Relaxed surfaces of Ba5Pd6 (Cmmm)

Miller indices refer to the conventional cell with roughly a = 4.7 Å, b = 31.5 Å, c = 4.5 Å. A slab's termination, or an adsorbate's site, needn't be the most stable one. Unless it was free, the lattice is the bulk crystal's, which may come from another functional.

A (010) slab (Ba5Pd6), relaxed in r2SCAN with the first 3 atoms held:
11
Lattice="4.483 0 0 0 4.6306 0 0 0 28.7043" pbc="T T F"
Pd 2.242 0 12.711
Pd 2.242 2.315 14.104
Ba 0 0 14.908
Ba 0 0 7.849
Pd 2.242 2.315 8.78
Pd 2.242 0 10.091
Ba 0 2.315 11.409
Ba 2.242 2.315 17.505
Pd 0 0 18.387
Pd 0 2.315 19.874
Ba 2.242 0 20.846
